Relaxed structures from a DFT study of Ge on Si's site next to a vacancy of C in SiC (P63mc); 4H polytype, on the hexagonal site of C and the hexagonal site of Si

They can include metastable forms, forms that only their symmetry keeps from distorting, and reference structures, such as a clean host or a free molecule. Many lattices were held, and may come from another functional. Learned potentials proposed many of the starting structures, and made any amorphous part.

A supercell with the defect (79 C, 1 Ge and 79 Si atoms, charge -1, net moment 1 μB), relaxed in HSE06:
159
Lattice="-6.1558 10.6622 0 7.6948 -2.6655 -10.0772 -12.3116 -5.3311 0" pbc="T T T"
Si -4.577 2.908 -10.002
Si -3.238 5.095 -10.024
C -6.159 -5.336 -8.193
C -3.081 -5.33 -8.192
C -7.69 -2.662 -8.192
C -4.616 -2.659 -8.193
C -1.541 -2.659 -8.19
C 1.54 -2.671 -8.185
C 4.61 -2.683 -8.19
C -9.234 0.002 -8.189
C -6.152 0.013 -8.192
C -3.074 0.014 -8.191
C 0.003 -0.001 -8.188
C 3.079 -0.003 -8.192
C -10.778 2.662 -8.188
C -7.698 2.666 -8.19
C -1.53 2.661 -8.171
C 1.544 2.663 -8.188
C -6.159 5.337 -8.19
C -0.004 5.322 -8.186
C -4.634 2.671 -8.122
C -3.089 5.324 -8.137
Si -4.619 -6.222 -7.561
Si -6.155 -3.554 -7.564
Si -3.079 -3.551 -7.563
Si -0.004 -3.554 -7.558
Si -7.691 -0.884 -7.564
Si -4.615 -0.876 -7.566
Si -1.542 -0.883 -7.559
Si 1.539 -0.894 -7.56
Si 4.613 -0.902 -7.566
Si -9.236 1.78 -7.558
Si 0.003 1.774 -7.555
Si 3.082 1.775 -7.561
Si -7.692 4.442 -7.566
Si 1.537 4.441 -7.559
Si -0.005 7.099 -7.558
Si -6.16 1.78 -7.545
Si -3.081 1.786 -7.547
Si -4.624 4.445 -7.52
Si -1.546 4.437 -7.547
Si -3.08 7.096 -7.549
C -7.7 -6.224 -5.678
C -9.233 -3.555 -5.667
C -6.158 -3.552 -5.676
C -3.077 -3.554 -5.674
C -10.772 -0.889 -5.662
C -7.696 -0.887 -5.667
C -4.618 -0.88 -5.68
C -1.541 -0.889 -5.663
C 1.536 -0.891 -5.664
C -12.314 1.776 -5.66
C -9.237 1.779 -5.662
C -6.162 1.773 -5.651
C 0.005 1.773 -5.656
C -10.773 4.444 -5.67
C -7.682 4.434 -5.683
C -6.157 7.108 -5.66
C -3.075 1.775 -5.65
C -4.619 4.446 -5.632
C -1.536 4.439 -5.649
C -3.077 7.111 -5.648
Si -4.617 -2.662 -5.052
Si -9.221 5.327 -5.057
Si -6.158 -5.326 -5.047
Si -10.77 -2.667 -5.038
Si -7.692 -2.665 -5.044
Si -1.543 -2.667 -5.039
Si -12.31 0.001 -5.034
Si -9.232 0.003 -5.04
Si -6.154 -0.001 -5.039
Si -3.081 -0.004 -5.034
Si -0.001 -0.003 -5.037
Si 3.078 -0.002 -5.044
Si -13.848 2.672 -5.032
Si -10.774 2.673 -5.038
Si -7.693 2.667 -5.039
Si -4.618 2.663 -5.032
Si -1.535 2.662 -5.032
Si -6.155 5.33 -5.034
Si -3.073 5.333 -5.028
Si -4.618 7.997 -5.034
C -9.244 -5.328 -3.155
C -7.698 -2.662 -3.157
C -4.619 -2.609 -3.201
C -12.362 5.316 -3.19
C -9.147 5.289 -3.214
C -7.698 7.989 -3.151
C -10.773 -2.664 -3.148
C -12.305 0.005 -3.145
C -9.234 0.006 -3.15
C -6.157 -0.002 -3.15
C -3.076 -0.009 -3.14
C -0.005 -0.005 -3.148
C -13.844 2.673 -3.137
C -10.77 2.679 -3.149
C -7.682 2.655 -3.149
C -4.609 2.658 -3.142
C -1.534 2.661 -3.141
C -6.131 5.326 -3.148
C -3.063 5.332 -3.138
C -4.617 7.997 -3.144
Si -10.779 -4.444 -2.52
Si -7.699 -4.44 -2.524
Si -12.31 -1.774 -2.517
Si -9.234 -1.772 -2.521
Si -6.15 -1.781 -2.525
Si -3.097 -1.801 -2.513
Si -13.84 0.901 -2.514
Si -10.769 0.905 -2.518
Si -7.688 0.886 -2.521
Si -4.615 0.877 -2.517
Si -1.544 0.878 -2.516
Si -6.146 3.55 -2.52
Si -15.388 3.561 -2.52
Si -12.304 3.593 -2.51
Si -9.212 3.557 -2.535
Si -3.071 3.553 -2.517
Si -7.673 6.206 -2.534
Si -4.603 6.219 -2.518
Si -6.163 8.879 -2.517
Ge -10.725 6.208 -2.42
C -10.791 -4.44 -0.623
C -12.325 -1.775 -0.622
C -9.259 -1.755 -0.624
C -6.178 -1.792 -0.635
C -13.828 0.934 -0.619
C -10.778 0.921 -0.622
C -7.693 0.889 -0.623
C -4.617 0.873 -0.621
C -1.566 0.853 -0.619
C -6.142 3.547 -0.623
C -15.391 3.567 -0.625
C -9.22 3.566 -0.634
C -3.071 3.56 -0.621
C -12.257 3.699 -0.611
C -7.654 6.208 -0.636
C -4.601 6.222 -0.622
C -13.895 6.25 -0.631
C -9.314 8.761 -0.615
C -6.17 8.878 -0.62
Si -10.786 -2.662 -0.004
Si -7.722 -2.648 -0.01
Si -3.117 -0.076 -0.001
Si -15.372 0.017 -0.003
Si -12.309 0.014 -0.003
Si -9.243 0.018 -0.003
Si -6.153 -0.019 -0.001
Si -1.55 2.648 -0.003
Si -13.819 2.738 -0.002
Si -10.769 2.717 -0.005
Si -7.686 2.671 -0.002
Si -4.609 2.656 -0.003
Si -15.398 5.339 -0.004
Si -6.138 5.322 -0.003
Si -9.209 5.358 -0.008
Si -7.72 7.97 -0.005
Si -4.618 7.998 -0.003
Si -6.17 10.652 -0.002
